Relaxed structures from a DFT study of an adatom of F on the Se face on free-standing monolayer MoSSe (Janus 2H)

They can include metastable forms and reference structures, such as a clean host or a free molecule. Learned potentials proposed many of the starting structures, and made any amorphous part.

A slab (FMo36S36Se36, charge -1), relaxed in rev-vdW-DF2:
109
Lattice="19.416 0 0 -9.708 16.8147 0 0 0 19" pbc="T T F"
F 9.702 14.944 7.005
Se -0.001 1.859 8.741
Se 9.708 1.868 8.748
Se -1.618 4.666 8.742
Se 1.617 4.666 8.741
Se 4.853 4.666 8.746
Se 8.09 4.671 8.748
Se 11.326 4.671 8.749
Se 14.563 4.666 8.746
Se -3.238 7.472 8.74
Se 0 7.472 8.736
Se 3.238 7.472 8.74
Se 6.476 7.477 8.746
Se 12.94 7.477 8.746
Se -4.858 10.279 8.741
Se -1.619 10.276 8.736
Se 1.619 10.276 8.736
Se 4.858 10.279 8.742
Se -6.48 13.083 8.741
Se -3.24 13.08 8.741
Se 0 13.08 8.74
Se 3.241 13.08 8.742
Se 6.48 13.083 8.742
Se 9.708 13.086 8.73
Se -8.098 15.876 8.729
Se -1.623 15.882 8.746
Se 1.623 15.882 8.747
Se 8.096 15.876 8.73
Se 3.229 1.853 8.753
Se 6.467 1.865 8.751
Se 12.95 1.865 8.752
Se 16.187 1.853 8.755
Se 9.708 7.48 8.752
Se 8.1 10.289 8.754
Se 11.316 10.289 8.754
Se -4.87 15.882 8.753
Se 4.871 15.882 8.755
Mo -3.234 5.606 10.448
Mo 0 5.607 10.445
Mo 3.234 5.606 10.448
Mo -4.852 8.409 10.448
Mo -1.617 8.408 10.442
Mo 1.617 8.408 10.442
Mo 4.852 8.409 10.448
Mo -3.234 11.209 10.445
Mo 0 11.209 10.442
Mo 3.234 11.209 10.445
Mo -1.618 14.01 10.448
Mo 1.618 14.01 10.448
Mo 8.098 14.017 10.446
Mo 11.318 14.017 10.445
Mo 9.708 16.805 10.446
Mo -1.615 2.803 10.452
Mo 1.615 2.803 10.451
Mo 4.849 2.802 10.456
Mo 8.088 2.802 10.454
Mo 11.327 2.802 10.455
Mo 14.567 2.802 10.458
Mo 6.469 5.606 10.452
Mo 9.708 5.607 10.454
Mo 12.947 5.606 10.452
Mo 8.088 8.412 10.457
Mo 11.328 8.411 10.457
Mo -6.47 11.212 10.451
Mo 6.47 11.212 10.452
Mo 9.708 11.215 10.476
Mo -4.855 14.009 10.451
Mo 4.855 14.009 10.452
Mo -6.477 16.812 10.474
Mo -3.239 16.811 10.456
Mo 0 16.812 10.452
Mo 3.238 16.811 10.458
Mo 6.477 16.812 10.477
S 0 1.865 11.982
S 3.228 1.875 11.993
S 6.469 1.867 11.987
S 9.708 1.866 11.986
S 12.946 1.867 11.988
S 16.188 1.876 11.995
S -1.614 4.674 11.981
S 1.615 4.673 11.981
S 4.85 4.674 11.985
S 8.088 4.672 11.985
S 11.328 4.672 11.986
S 14.566 4.674 11.985
S -3.232 7.476 11.979
S 0 7.475 11.977
S 3.232 7.475 11.979
S 6.467 7.475 11.985
S 9.708 7.476 11.988
S 12.949 7.475 11.985
S -4.85 10.278 11.981
S -1.616 10.275 11.977
S 1.616 10.274 11.977
S 4.85 10.277 11.981
S 8.08 10.278 11.994
S 11.336 10.278 11.994
S -6.475 13.08 11.982
S -3.235 13.074 11.981
S 0 13.074 11.979
S 3.235 13.074 11.982
S 6.475 13.079 11.983
S 9.708 13.089 11.992
S -8.099 15.875 11.991
S -4.852 15.87 11.993
S -1.617 15.876 11.985
S 1.617 15.876 11.986
S 4.851 15.87 11.995
S 8.099 15.875 11.992
